Relaxed structures: P4mm BaTiO3(100) on P4mm PbTiO3(100)

1 cell of BaTiO3(100) on 1 of PbTiO3(100), with [010] along [010]; the film is strained by +2.4% and −2.0% in the plane and +0.4% along its normal. The learned potential PET-MAD placed the film on the substrate, for up to three pairs of terminations. DFT then relaxed up to 6 Å on each side of the interface, with the rest of the substrate held and the rest of the film rigid, and the same atoms of each slab alone.

The interface (5 Ba, 30 O, 5 Pb and 10 Ti atoms), relaxed in r2SCAN+rVV10:
50
Lattice="3.8953 0 0 0 4.1329 0 0 0 51.2" pbc="T T F"
O 1.945 2.581 6.893
Pb 0.01 3.959 6.904
Ti 1.952 2.214 8.74
O 1.941 0.439 8.753
O 3.893 2.579 8.772
O 1.944 2.558 10.744
Pb 0.008 4.118 10.768
O 1.948 0.443 12.678
Ti 1.948 2.231 12.678
O 0 2.542 12.678
Pb 0 0.016 14.626
O 1.948 2.542 14.626
O 1.948 0.443 16.574
Ti 1.948 2.231 16.574
O 0 2.542 16.574
Pb 0 0.016 18.521
O 1.948 2.542 18.521
O 1.948 0.452 20.461
Ti 1.947 2.226 20.464
O 0 2.547 20.462
Pb 0.001 0 22.404
O 1.948 2.55 22.409
O 0.001 2.494 24.349
O 1.948 0.447 24.365
Ti 1.947 2.241 24.36
Ba 3.894 0.267 26.34
O 1.949 2.421 26.344
O 1.948 0.435 28.332
Ti 1.942 2.259 28.332
O 0.003 2.445 28.331
Ba 0 0.267 30.319
O 1.949 2.422 30.321
O 1.948 0.444 32.309
Ti 1.949 2.253 32.309
O 0 2.45 32.308
Ba 0.001 0.267 34.303
O 1.948 2.421 34.303
O 1.948 0.444 36.3
Ti 1.949 2.253 36.3
O 0 2.45 36.299
Ba 0.001 0.267 38.294
O 1.948 2.421 38.294
O 1.95 0.448 40.275
Ti 1.939 2.255 40.261
O 0.006 2.457 40.28
O 1.951 2.428 42.268
Ba 0.001 0.274 42.351
Ti 1.945 2.263 44.147
O 1.953 0.504 44.23
O 0.008 2.494 44.31

The strained slab of P4mm BaTiO3(100) alone (5 Ba, 15 O and 5 Ti atoms), relaxed in r2SCAN+rVV10:
25
Lattice="3.8953 0 0 0 4.1329 0 0 0 32" pbc="T T F"
O 1.949 2.426 7.037
Ba 0.002 0.25 7.078
O 1.949 0.402 8.94
Ti 1.949 2.273 8.935
O 0.001 2.43 8.963
Ba 0.001 0.265 10.988
O 1.949 2.417 10.975
O 1.948 0.442 12.957
Ti 1.95 2.252 12.957
O 0.001 2.448 12.956
Ba 0.002 0.265 14.952
O 1.949 2.42 14.952
O 1.948 0.442 16.948
Ti 1.95 2.252 16.948
O 0.001 2.448 16.947
Ba 0.002 0.265 18.943
O 1.949 2.42 18.943
O 1.95 0.446 20.923
Ti 1.94 2.254 20.909
O 0.007 2.455 20.928
O 1.952 2.426 22.917
Ba 0.002 0.273 22.999
Ti 1.946 2.261 24.796
O 1.954 0.502 24.878
O 0.009 2.492 24.958

The interface (5 Ba, 30 O, 5 Pb and 10 Ti atoms), relaxed in r2SCAN+rVV10:
50
Lattice="3.8953 0 0 0 4.1329 0 0 0 50.4" pbc="T T F"
O 1.945 2.581 6.507
Pb 0.01 3.959 6.519
O 1.941 0.439 8.368
Ti 1.952 2.214 8.355
O 3.893 2.579 8.387
O 1.944 2.558 10.359
Pb 0.008 4.118 10.383
O 1.948 0.443 12.293
Ti 1.948 2.231 12.293
O 0 2.542 12.293
Pb 0 0.016 14.241
O 1.948 2.542 14.241
O 1.948 0.443 16.189
Ti 1.948 2.231 16.189
O 0 2.542 16.189
Pb 0 0.016 18.136
O 1.948 2.542 18.136
O 1.947 0.453 20.078
Ti 1.948 2.229 20.072
O 0 2.539 20.083
O 1.946 2.534 22.027
Pb 0.005 0.06 22.058
O 1.948 0.452 23.792
Ti 1.949 2.174 23.919
O 0.001 2.54 24.109
O 1.949 2.607 25.9
Ti 0 2.942 26.084
O 0.001 0.535 26.181
Ba 1.948 0.755 28.015
O 0.002 2.707 28.036
O 0.001 0.572 30.036
O 1.95 2.699 30.016
Ti 3.892 2.886 30.03
Ba 1.949 0.743 32.013
O 0.001 2.721 32.013
O 0 0.566 34.008
O 1.948 2.692 34.008
Ti 0.001 2.889 34.009
Ba 1.949 0.743 36.004
O 0.001 2.721 36.003
O 0 0.566 37.999
O 1.948 2.692 37.999
Ti 0.001 2.889 38
Ba 1.949 0.744 39.968
O 0.001 2.723 39.975
O 0 0.606 42.022
O 1.948 2.711 41.991
Ti 3.895 2.868 42.021
Ba 1.951 0.759 43.877
O 3.894 2.712 43.916

The strained slab of P4mm BaTiO3(100) alone (5 Ba, 15 O and 5 Ti atoms), relaxed in r2SCAN+rVV10:
25
Lattice="3.8953 0 0 0 4.1329 0 0 0 32" pbc="T T F"
O 0.003 0.508 7.122
O 1.953 2.65 7.053
Ti 3.893 2.881 7.203
Ba 1.948 0.736 8.996
O 0.002 2.719 9.078
O 0.002 0.572 11.076
O 1.951 2.697 11.071
Ti 3.892 2.892 11.089
Ba 1.949 0.749 13.057
O 0.001 2.727 13.057
O 0.001 0.572 15.053
O 1.948 2.698 15.052
Ti 0.002 2.895 15.053
Ba 1.949 0.749 17.048
O 0.001 2.727 17.047
O 0.001 0.572 19.044
O 1.948 2.698 19.043
Ti 0.002 2.895 19.044
Ba 1.95 0.75 21.012
O 0.001 2.729 21.019
O 1.949 2.717 23.035
O 0.001 0.612 23.066
Ti 0 2.874 23.065
Ba 1.951 0.765 24.921
O 0 2.719 24.96

The interface (5 Ba, 30 O, 5 Pb and 10 Ti atoms), relaxed in r2SCAN+rVV10:
50
Lattice="3.8953 0 0 0 4.1329 0 0 0 50.4" pbc="T T F"
O 0.003 2.51 6.512
O 1.948 0.468 6.623
Ti 1.946 2.236 6.701
Pb 0 0.076 8.366
O 1.948 2.512 8.511
O 1.946 0.462 10.476
Ti 1.941 2.227 10.496
O 0.001 2.549 10.474
Pb 0 0.016 12.41
O 1.948 2.542 12.41
O 1.948 0.443 14.357
Ti 1.948 2.231 14.357
O 0 2.542 14.357
Pb 0 0.016 16.305
O 1.948 2.542 16.305
O 1.948 0.443 18.253
Ti 1.948 2.231 18.253
O 0 2.542 18.253
Pb 0.003 0.007 20.192
O 1.947 2.546 20.195
O 1.948 0.449 22.143
Ti 1.95 2.223 22.142
O 0 2.545 22.139
Pb 0.005 0.001 24.079
O 1.947 2.548 24.083
O 1.949 0.445 26.039
Ti 1.953 2.24 26.036
O 0 2.492 26.024
Ba 0.003 0.267 28.015
O 1.948 2.418 28.019
O 1.949 0.432 30.008
Ti 1.953 2.257 30.008
O 0 2.442 30.006
Ba 0.002 0.264 31.995
O 1.949 2.419 31.995
O 1.949 0.442 33.991
Ti 1.95 2.251 33.991
O 0.001 2.448 33.99
Ba 0.002 0.264 35.986
O 1.949 2.419 35.986
O 1.949 0.442 37.982
Ti 1.95 2.251 37.982
O 0.001 2.448 37.981
Ba 0.003 0.263 39.95
O 1.949 2.417 39.958
O 1.949 0.401 42.004
Ti 1.948 2.272 42.003
O 0.001 2.429 41.973
Ba 0.004 0.248 43.859
O 1.948 2.428 43.899
